Relaxed structures from a DFT study of gaseous La(tBu)Cl2; name: (tert-butyl)dichlorolanthanum

They can include metastable forms and fragments. An ion may have rearranged or come apart. Learned potentials proposed many of the starting structures.

The neutral form of La(tBu)Cl2 (4 C, 2 Cl, 9 H and 1 La atoms, singlet), relaxed in ωB97X-D3(BJ):
16
pbc="F F F"
La -1.631 -0.588 1.325
C -0.631 -0.081 -1.38
C 0.176 0.125 -0.104
C 1.011 -1.116 0.187
C 0.968 1.421 -0.075
H -1.192 0.822 -1.67
H -1.392 -0.903 -1.287
H -0.021 -0.403 -2.246
H 0.383 -2.023 0.408
H 1.668 -0.982 1.061
H 1.632 -1.446 -0.667
H 1.48 1.556 0.892
H 0.311 2.294 -0.226
H 1.747 1.462 -0.863
Cl -3.775 0.858 0.889
Cl -0.734 -0.995 3.755

The cation of La(tBu)Cl2 (4 C, 2 Cl, 9 H and 1 La atoms, charge +1, doublet), relaxed in ωB97X-D3(BJ):
16
pbc="F F F"
La 1.723 1.373 0.355
C -1.289 -0.244 1.245
C -0.45 -0.106 0.016
C 0.475 -1.225 -0.374
C -0.843 0.89 -1.044
H -0.722 -0.674 2.086
H -2.127 -0.942 1.044
H -1.746 0.709 1.555
H -0.066 -1.952 -1.011
H 1.324 -0.909 -1.018
H 0.861 -1.775 0.497
H -1.189 1.853 -0.621
H -1.705 0.508 -1.626
H -0.055 1.065 -1.803
Cl 2.622 0.196 2.408
Cl 3.187 1.232 -1.709

The anion of La(tBu)Cl2 (4 C, 2 Cl, 9 H and 1 La atoms, charge -1, doublet), relaxed in ωB97X-D3(BJ):
16
pbc="F F F"
La -1.704 -0.703 1.33
C -0.622 -0.091 -1.396
C 0.155 0.102 -0.1
C 1.022 -1.121 0.171
C 0.944 1.398 -0.074
H -1.217 0.803 -1.654
H -1.338 -0.948 -1.346
H 0.021 -0.334 -2.272
H 0.42 -2.049 0.339
H 1.649 -0.987 1.07
H 1.693 -1.391 -0.675
H 1.456 1.538 0.894
H 0.287 2.273 -0.224
H 1.729 1.443 -0.866
Cl -3.768 0.981 0.979
Cl -0.728 -0.914 3.823

The neutral form of La(tBu)Cl (4 C, 1 Cl, 9 H and 1 La atoms, doublet), relaxed in ωB97X-D3(BJ):
15
pbc="F F F"
La -2.298 0.215 0.573
C -0.25 -0.862 -1.211
C 0.04 -0.017 0.021
C 0.177 1.448 -0.369
C 1.191 -0.537 0.866
H -1.266 -0.672 -1.653
H 0.436 -0.669 -2.058
H -0.217 -1.942 -0.99
H 0.863 1.623 -1.221
H -0.789 1.909 -0.716
H 0.52 2.072 0.473
H 1.316 0.064 1.782
H 1.015 -1.578 1.183
H 2.161 -0.518 0.328
Cl -2.9 -0.535 2.992

The cation of La(tBu)Cl (4 C, 1 Cl, 9 H and 1 La atoms, charge +1, singlet), relaxed in ωB97X-D3(BJ):
15
pbc="F F F"
La -1.031 -1.816 -0.92
C -0.007 0.402 1.479
C 0.01 0.056 -0.003
C 1.357 -0.338 -0.578
C -0.777 1.007 -0.895
H 0.52 1.351 1.686
H -1.037 0.513 1.854
H 0.477 -0.384 2.079
H 2.033 -0.735 0.193
H 1.305 -1.159 -1.366
H 1.882 0.465 -1.122
H -1.709 1.347 -0.412
H -0.216 1.907 -1.2
H -1.074 0.562 -1.888
Cl -1.732 -3.177 1.095

The anion of La(tBu)Cl (4 C, 1 Cl, 9 H and 1 La atoms, charge -1, singlet), relaxed in ωB97X-D3(BJ):
15
pbc="F F F"
La 2.367 -0.698 0.416
C -0.034 0.396 1.474
C 0.012 0.015 0.001
C -0.964 -1.111 -0.307
C -0.211 1.225 -0.893
H -1.011 0.789 1.828
H 0.194 -0.472 2.137
H 0.716 1.184 1.723
H -0.91 -1.409 -1.37
H -0.756 -2.017 0.292
H -2.024 -0.831 -0.099
H -1.213 1.692 -0.742
H -0.139 0.952 -1.961
H 0.538 2.017 -0.712
Cl 3.436 -1.732 -1.787
